Relaxed structures: amorphous Zr36Ti27Hf22Y15 oxide

A learned potential made each cell by melting and quenching, and DFT then relaxed it at 0 K.

A cell of the glass, with its volume free (Hf7O65Ti9Y6Zr12), relaxed in r2SCAN+rVV10:
99
Lattice="10.7551 0 0 0 10.7551 0 0 0 10.7551" pbc="T T T"
O 9.462 0.469 0.092
O 1.783 2.898 0.144
O 9.336 8.086 0.135
Ti 6.748 4.775 0.204
O 1.121 8.308 0.166
O 1.301 0.255 0.255
O 5.143 5.649 0.338
Ti 0.072 1.797 0.383
Ti 10.401 9.52 0.352
O 4.124 1.572 0.577
O 3.716 7.598 0.578
O 9.589 3.15 0.84
Y 3.82 3.775 0.97
Hf 1.886 6.651 1.012
O 7.509 6.15 1.126
Zr 5.906 7.611 1.168
O 6.56 3.322 1.253
Y 3.015 9.642 1.267
O 0.143 5.695 1.418
O 6.743 0.875 1.679
O 5.155 9.435 1.795
O 2.824 5.304 2.197
Y 9.19 7.078 2.225
O 10.482 9.473 2.201
O 0.502 2.056 2.286
Ti 10.709 4.015 2.281
O 7.481 8.513 2.316
Y 8.102 2.294 2.61
O 2.204 7.905 2.742
Ti 6.71 10.125 2.749
O 5.319 6.745 2.938
O 3.714 2.961 3.119
O 9.198 4.318 3.127
O 2.495 10.521 3.35
O 8.271 0.264 3.672
Hf 3.406 6.481 3.665
O 1.059 3.926 3.824
Zr 1.935 1.95 3.934
Zr 0.707 9.258 3.915
O 10.542 7.421 4.018
O 6.66 3.293 4.101
O 8.139 6.279 4.261
O 5.816 10.096 4.292
Ti 4.917 3.251 4.541
O 4.581 5.05 4.729
O 0.427 0.579 4.823
O 9.13 2.404 4.811
Zr 6.193 6.579 4.805
O 3.756 1.334 4.938
Hf 3.973 9.963 4.894
O 2.065 6.141 5.125
O 4.214 7.811 5.096
Ti 9.291 0.628 5.152
Zr 8.461 4.272 5.211
O 9.794 9.389 5.364
Ti 1.191 4.594 5.697
Zr 9.379 7.421 5.735
O 2.082 9.195 5.688
O 10.182 5.207 5.816
O 1.967 2.831 5.862
O 7.136 7.884 5.959
O 6.866 5.199 6.21
O 5.152 2.998 6.5
Zr 2.501 7.423 6.728
O 4.453 10.476 6.755
O 0.4 7.77 6.939
O 9.182 0.571 7.049
Zr 3.603 1.664 6.986
Y 0.466 10.159 7.123
O 8.433 3.529 7.242
O 1.845 5.092 7.366
O 8.781 7.016 7.785
O 4.441 8.037 7.758
O 2.113 0.514 7.916
Zr 6.338 3.953 7.911
Hf 6.881 7.42 7.918
O 7.168 9.432 7.975
O 5.502 5.776 8.255
O 2.929 2.855 8.56
Hf 5.169 9.88 8.629
O 4.803 1.171 8.748
O 2.213 7.341 8.712
Hf 8.422 0.053 8.918
Ti 9.149 3.532 8.92
Y 10.578 7.263 9.043
O 10.146 9.611 8.966
Hf 1.46 4.061 9.137
O 10.401 4.994 9.106
O 10.722 2.442 9.207
O 7.834 2.062 9.278
O 7.778 4.758 9.406
Zr 4.089 6.799 9.446
O 5.501 3.525 9.739
Zr 2.79 1.131 9.805
O 5.916 7.935 9.802
O 3.635 9.961 9.932
O 6.658 10.591 10.003
O 2.578 5.342 10.28
Zr 6.049 1.644 10.605

A cell of the glass, with its volume free (Hf8O64Ti9Y4Zr12), relaxed in r2SCAN+rVV10:
97
Lattice="10.6244 0 0 0 10.6244 0 0 0 10.6244" pbc="T T T"
O 5.081 0.826 0.035
O 1.821 9.292 0.021
O 8.174 5.634 0.22
O 9.835 7.875 0.318
O 0.128 5.46 0.445
O 7.42 1.793 0.517
Ti 3.745 4.964 0.508
Ti 0.498 3.774 0.695
O 5.521 5.003 0.827
Zr 7.325 3.897 1.16
O 4.233 9.144 1.189
Zr 0.812 0.412 1.377
Ti 6.017 0.969 1.642
O 2.277 4.394 1.555
O 7.741 7.704 1.708
Hf 9.459 6.397 1.774
Zr 5.825 6.886 1.773
O 0.831 2.358 1.961
O 9.285 3.935 1.992
O 3.834 6.241 2.101
O 6.017 2.694 2.446
O 6.901 10.313 2.436
O 9.781 0.722 2.527
O 0.858 6.696 2.637
O 7.001 5.422 2.721
O 1.749 9.839 2.818
O 9.819 8.784 2.911
O 4.482 0.724 2.968
Zr 3.813 9.378 3.098
Hf 2.44 5.545 3.378
O 5.327 8.059 3.414
Ti 0.759 8.287 3.541
Hf 9.928 2.59 3.573
Zr 8.49 10.221 3.685
O 9.273 6.181 3.797
O 0.765 4.242 4.024
O 2.677 7.794 4.099
Zr 4.954 2.342 4.226
O 8.207 1.579 4.281
O 3.706 4.042 4.453
Zr 7.596 5.334 4.649
O 7.47 8.621 4.812
O 0.402 1.73 5.073
O 6.289 3.712 5.107
O 9.028 3.899 5.061
O 5.853 6.27 5.338
Ti 5.841 8.126 5.317
O 3.295 1.507 5.357
Hf 10.461 5.626 5.386
O 0.341 7.841 5.36
O 1.922 5.849 5.522
O 4.252 9.279 5.491
O 9.381 10.171 5.567
O 5.671 0.997 5.729
Y 1.92 3.24 5.716
Zr 2.372 7.987 6.195
O 8.666 6.215 6.331
Y 7.648 2.264 6.39
Ti 4.089 0.346 6.456
Zr 4.919 4.738 6.541
O 2.049 9.999 6.548
Zr 0.26 0.36 6.608
Y 8.617 8.39 6.785
O 0.431 4.48 7.084
O 3.764 6.697 7.102
O 6.293 8.335 7.152
O 5.777 3.177 7.438
O 3.235 3.944 7.396
O 9.524 1.583 7.7
O 1.338 1.985 7.681
O 8.733 3.914 7.894
O 6.034 5.712 8.009
O 10.02 9.669 8.039
O 1.223 7.576 8.053
O 3.982 1.179 8.244
Ti 10.378 3.141 8.311
Y 2.044 5.58 8.29
O 7.113 1.104 8.354
O 3.956 9.137 8.545
Zr 5.054 7.468 8.587
Hf 7.818 5.38 8.818
O 8.455 7.348 8.807
Ti 2.666 2.383 9.044
Hf 5.732 2.261 9.221
O 1.386 3.771 9.524
Hf 0.306 8.705 9.537
Zr 8.666 0.924 9.675
O 6.9 3.785 9.77
O 3.543 6.202 9.817
O 4.008 3.35 9.969
O 9.867 2.723 10.101
O 7.752 9.803 10.171
Hf 3.576 10.15 10.183
O 2.278 1.194 10.405
O 6.065 7.506 10.363
O 10.297 10.578 10.436
Ti 7.922 8.106 10.5

A cell of the glass, with its volume free (Hf7O65Ti9Y6Zr12), relaxed in r2SCAN+rVV10:
99
Lattice="10.7026 0 0 0 10.7026 0 0 0 10.7026" pbc="T T T"
O 2.913 1.696 0.111
O 4.912 3.885 0.324
O 2.407 4.563 0.335
O 5.864 9.271 0.31
O 10.265 5.2 0.352
Ti 9.655 8.899 0.374
O 7.373 4.822 0.592
O 7.867 2.178 0.701
Zr 1.186 6.392 0.797
Zr 9.45 3.495 1.016
O 8.222 7.698 0.995
Hf 4.502 0.087 1.136
Hf 1.148 1.014 1.067
O 5.313 6.797 1.091
Ti 3.367 3.225 1.422
Ti 5.901 5.005 1.762
O 10.684 7.683 1.812
O 2.705 7.147 1.976
Zr 6.503 8.172 1.999
O 2.495 10.442 1.976
Hf 8.386 0.71 2.071
O 6.403 0.318 2.156
O 10.237 1.707 2.239
O 9.446 9.745 2.225
O 1.894 2.591 2.278
O 4.391 1.787 2.373
O 4.047 4.639 2.507
O 4.714 9.16 2.548
O 6.359 3.461 2.704
O 1.142 5.245 2.796
O 9.355 4.015 2.962
O 6.542 6.17 3.163
Zr 2.83 8.812 3.155
Ti 5.892 1.653 3.52
Ti 2.786 5.595 3.452
Zr 9.726 8.151 3.566
O 7.518 8.647 3.729
Y 0.539 3.334 3.812
O 7.881 1.552 3.889
O 0.98 8.599 4.095
Y 7.649 4.164 4.313
O 8.935 6.476 4.475
O 3.313 7.086 4.464
O 2.754 4.356 4.797
O 5.654 0.285 4.863
Zr 7.104 7.129 4.992
O 3.109 9.744 5.05
O 5.924 2.697 5.166
O 9.716 9.199 5.45
O 0.74 0.84 5.594
O 6.231 5.368 5.798
Zr 1.122 9.584 5.865
O 0.448 3.741 5.994
O 5.234 7.782 6.001
Y 7.467 1.196 6.12
O 8.37 3.269 6.167
Y 4.368 3.764 6.164
Zr 4.877 9.776 6.211
Ti 3.232 7.164 6.319
O 1.452 6.645 6.378
O 7.123 9.819 6.831
O 3.148 2.105 6.933
O 7.817 7.232 6.964
Zr 1.154 1.967 7.145
Ti 0.794 5.125 7.094
O 3.953 5.76 7.291
O 2.918 8.687 7.322
Hf 8.963 8.931 7.342
Zr 6.026 6.419 7.663
O 0.333 8.932 7.663
O 4.999 0.208 7.834
Ti 8.814 3.89 7.787
O 9.87 5.419 7.932
O 10.077 2.439 7.993
O 9.107 0.118 8.112
O 1.898 4.23 8.214
O 1.833 0.442 8.403
O 7.208 4.846 8.433
O 7.355 1.831 8.509
O 4.656 3.293 8.595
O 5.621 8.274 8.575
Zr 3.746 1.324 8.842
Hf 1.622 9 9.235
Y 6.775 10.207 9.189
O 8.573 8.421 9.311
Ti 9.164 1.452 9.412
Hf 3.518 4.848 9.398
O 5.144 5.992 9.472
O 8.731 3.504 9.66
O 2.64 7.031 9.799
Zr 6.567 3.171 9.943
Y 8.696 6.216 9.937
O 0.159 7.643 10.066
Hf 4.553 7.847 10.203
O 3.441 9.668 10.159
O 5.417 1.173 10.258
O 10.61 2.062 10.51
O 0.582 10.031 10.682
O 8.644 10.627 10.699

A cell of the glass, with its volume free (Hf8O64Ti9Y4Zr12), relaxed in r2SCAN+rVV10:
97
Lattice="10.648 0 0 0 10.648 0 0 0 10.648" pbc="T T T"
Hf 9.849 9.538 0.021
O 4.599 4.643 0.343
Zr 7.531 7.151 0.338
O 1.354 3.804 0.431
O 0.617 7.657 0.454
O 3.386 7.175 0.616
Zr 1.961 1.757 0.682
Hf 6.35 10.228 0.804
O 0.986 10.398 0.826
O 8.035 9.16 1.072
Zr 2.976 5.29 1.268
Y 5.273 2.807 1.408
O 0.01 1.963 1.6
Y 2.811 9.102 1.593
O 6.964 1.324 1.697
O 4.691 10.27 1.849
O 6.379 6.232 1.931
O 8.888 6.754 1.997
O 3.038 3.168 2.088
O 1.099 5.582 2.186
Ti 0.118 7.24 2.204
O 10.068 9.086 2.273
Zr 0.21 3.716 2.523
O 8.907 3.969 2.477
O 2.098 0.685 2.832
Zr 0.062 0.331 2.897
Ti 7.58 5.282 2.874
O 6.536 8.971 3.008
O 6.498 3.757 3.106
O 4.749 1.695 3.233
O 3.555 5.778 3.209
O 1.518 8.034 3.203
Ti 8.343 9.031 3.195
O 8.625 0.149 3.297
Zr 7.899 2.139 3.433
O 3.871 8.757 3.689
Zr 3.052 2.154 3.945
Hf 5.198 10.427 3.936
Y 5.297 7.123 3.956
O 10.023 2.14 4.103
O 1.487 3.704 4.133
O 10.509 6.209 4.178
Zr 1.888 5.784 4.426
O 7.452 6.195 4.421
O 6.598 1.162 4.738
O 0.362 10.118 4.71
O 8.92 8.584 4.94
Zr 2.247 9.281 4.918
O 3.49 0.282 5.006
O 7.985 3.194 5.325
O 5.933 9.018 5.424
Hf 9.132 6.614 5.622
O 4.175 2.836 5.657
O 2.339 7.392 5.707
Hf 6.19 2.727 6.066
Hf 9.837 2.768 6.183
O 2.645 4.854 6.152
O 4.976 6.703 6.17
O 9.661 4.849 6.449
Zr 10.043 9.609 6.575
O 1.527 9.906 6.779
O 9.324 0.865 6.864
Ti 6.15 7.998 6.861
O 1.113 2.777 6.978
O 10.318 7.579 7.04
Ti 2.968 2.965 7.071
O 7.663 6.709 7.098
Hf 3.135 6.404 7.343
O 6.358 1.472 7.52
O 6.335 4.213 7.53
O 7.962 9.483 7.553
O 3.486 1.169 7.857
O 9.103 3.083 8.132
Zr 8.231 4.949 8.126
O 4.999 8.666 8.069
Ti 7.851 0.439 8.26
O 3.819 3.658 8.454
O 1.596 5.583 8.527
O 2.381 7.971 8.535
Zr 2.09 10.32 8.65
O 4.488 6.246 8.878
O 0.177 9.446 8.851
Y 0.489 3.716 9.047
Hf 0.346 7.166 8.981
Ti 4.951 1.542 9.083
Ti 5.399 4.608 9.264
O 9.805 5.464 9.316
O 1.347 1.49 9.454
O 6.114 0.191 9.564
Ti 4.229 8.027 9.661
O 8.767 0.351 9.832
O 6.013 2.889 9.834
O 7.021 5.542 9.77
O 9.058 7.837 9.821
O 3.387 9.651 10.107
O 3.914 1.59 10.629
O 5.865 8.269 10.62

A cell of the glass, with its volume free (Hf7O65Ti9Y6Zr12), relaxed in r2SCAN+rVV10:
99
Lattice="10.84 0 0 0 10.84 0 0 0 10.84" pbc="T T T"
Ti 1.968 2.293 0.014
O 5.113 4.855 0.031
O 1.75 7.129 0.309
O 4.245 10.292 0.301
O 7.672 2.782 0.41
O 1.479 0.488 0.577
O 0.484 3.04 0.641
O 10.486 8.909 0.776
O 9.76 5.313 0.889
O 3.309 2.258 1.318
O 6.788 0.092 1.414
O 9.573 0.391 1.499
O 4.184 7.145 1.623
Y 8.293 9.004 1.55
O 6.771 7.462 1.651
Ti 8.163 1.618 1.76
O 2.685 5.115 1.766
O 2.294 9.173 1.785
Zr 3.352 0.195 2.071
Y 0.05 4.195 2.487
Ti 3.469 3.705 2.645
Hf 2.411 7.208 2.611
O 9.237 2.776 2.743
O 0.528 6.363 2.832
O 4.709 9.658 2.776
Y 0.302 10.097 2.792
Zr 5.448 7.753 3.13
O 7.235 1.636 3.435
O 9.568 8.423 3.429
O 1.967 0.368 3.611
O 4.854 4.121 3.601
O 7.135 9.227 3.581
O 4.335 1.34 3.675
O 1.982 3.629 3.691
Hf 5.982 0.079 3.802
O 1.37 8.398 4.071
O 9.63 0.153 4.316
O 3.664 7.047 4.266
Ti 0.003 7.333 4.376
O 6.675 6.834 4.568
Zr 8.838 2.076 4.781
O 10.556 3.204 4.865
Zr 8.599 9.451 5.049
Hf 3.031 0.562 5.344
O 4.61 10.002 5.265
O 0.329 5.756 5.387
O 7.101 0.038 5.55
Ti 1.297 3.769 5.473
Y 5.175 3.406 5.646
O 7.459 3.278 5.803
O 10.192 8.416 5.954
O 2.44 2.384 6.105
O 3.316 4.725 6.051
Ti 6.737 6.809 6.296
Zr 3.426 6.679 6.478
O 1.88 10.329 6.504
O 4.721 1.207 6.642
O 9.355 1.403 6.658
O 6.009 5.196 6.769
O 8.44 6.11 6.838
O 5.113 7.795 6.811
O 7.554 8.616 6.819
Zr 5.748 9.87 6.941
O 1.666 7.395 7.115
O 1.028 4.25 7.272
Ti 7.766 4.313 7.385
Zr 10.525 5.913 7.415
Hf 0.675 9.129 7.457
O 9.505 4.143 7.805
Hf 2.804 3.842 8.048
Ti 8.704 1.126 8.221
O 4.785 3.212 8.209
O 9.862 10.201 8.319
O 7.166 10.813 8.306
O 3.348 5.718 8.428
Ti 4.265 1.296 8.46
O 7.584 2.65 8.486
O 10.182 7.684 8.562
O 4.551 10.301 8.575
Hf 8.393 8.776 8.8
O 2.577 1.76 8.985
O 7.333 5.002 9.286
O 0.127 5.456 9.406
O 6.43 8.629 9.421
O 1.332 9.537 9.375
O 9.947 1.611 9.596
Zr 6.18 3.415 9.922
O 4.113 7.554 9.947
O 5.434 1.499 9.951
Y 9.568 3.791 10.066
O 2.481 3.966 10.063
Hf 6.156 10.482 10.286
O 8.5 7.49 10.448
O 8.364 10.133 10.363
Zr 10.54 10.642 10.421
Y 6.338 6.739 10.53
Zr 3.271 5.784 10.613
Zr 2.857 8.92 10.581
Zr 10.485 6.877 10.735

A cell of the glass, with its volume free (Hf8O68Ti10Y4Zr13), relaxed in r2SCAN+rVV10:
103
Lattice="10.7833 0 0 0 10.7833 0 0 0 10.7833" pbc="T T T"
O 8.816 1.781 0.257
O 6.444 9.855 0.478
O 8.837 8.294 0.579
O 0.239 5.843 0.693
Zr 6.825 7.751 0.714
Ti 2.73 2.258 0.839
O 10.447 10.594 0.889
O 7.45 4.088 0.959
O 1.605 3.748 1.111
O 2.959 6.308 1.131
Hf 3.537 8.378 1.328
O 6.322 1.703 1.357
O 1.509 8.901 1.614
O 5.056 4.711 1.665
Zr 10.532 7.735 1.682
O 1.862 0.895 1.841
O 9.969 3.287 1.971
Hf 8.161 2.417 2.053
O 5.265 7.585 2.171
O 3.818 2.362 2.251
O 7.534 6.568 2.265
Ti 6.739 4.963 2.387
O 4.119 10.043 2.435
Zr 6.059 0.056 2.455
Ti 0.498 10.554 2.622
Hf 0.388 4.685 2.651
Zr 3.835 5.581 3.051
O 10.059 9.15 3.129
O 7.197 9.186 3.085
O 10.209 6.322 3.176
O 7.849 0.828 3.273
O 3.006 7.486 3.383
O 7.606 3.834 3.548
Zr 3.241 0.953 3.63
O 2.063 4.834 3.707
O 10.364 0.831 3.809
Ti 6.284 7.717 3.913
O 1.886 10.117 3.852
O 5.624 5.896 4.117
O 5.221 0.77 4.188
Zr 8.773 10.131 4.386
O 10.517 3.846 4.557
Ti 2.982 8.82 4.609
O 1.949 2.189 4.677
O 4.043 4.105 4.72
O 4.984 8.623 4.845
O 7.839 7.215 4.896
Y 8.701 5.14 4.963
Ti 2.319 3.845 5.436
Zr 10.639 2.013 5.556
O 3.453 10.482 5.689
O 7.287 9.55 5.82
O 1.813 8.424 5.923
O 9.736 9.021 5.976
O 9.037 0.761 6.083
Zr 5.523 10.513 6.081
Zr 5.037 4.893 6.338
O 1.434 5.349 6.298
O 0.777 0.289 6.422
O 6.991 4.613 6.362
O 6.26 1.446 6.65
O 3.992 6.597 6.625
Ti 8.199 7.96 6.608
O 9.311 3.27 6.922
O 1.127 2.931 6.989
O 9.051 6.162 7.006
O 3.578 3.613 7.087
Ti 2.307 10.18 7.237
Hf 2.072 6.999 7.339
Ti 10.099 10.259 7.358
O 6.716 7.301 7.452
Hf 10.724 4.659 7.615
Hf 7.815 1.868 7.746
O 5.398 9.57 7.984
O 3.243 0.685 8.099
O 3.079 8.656 8.082
Hf 7.494 5.276 8.278
O 0.375 6.632 8.284
Zr 4.872 7.438 8.438
O 9 8.769 8.401
O 5.437 5.364 8.478
O 0.818 9.921 8.516
O 9.344 0.715 8.563
Zr 2.611 2.623 8.618
O 7.152 3.383 8.891
O 1.141 4.147 9.184
O 9.406 4.909 9.246
O 2.924 6.336 9.167
O 6.75 0.804 9.269
Zr 9.662 7.162 9.551
Zr 5.036 10.588 9.7
O 7.522 6.661 9.893
O 1.394 1.576 10.1
O 3.411 3.841 10.2
O 4.147 1.6 10.297
O 4.971 7.943 10.405
O 0.331 8.262 10.384
Y 8.5 10.557 10.38
Ti 2.224 5.336 10.517
Hf 1.252 10.131 10.501
Y 10.405 3.198 10.618
Y 5.69 3.257 10.615
O 3.233 9.825 10.653
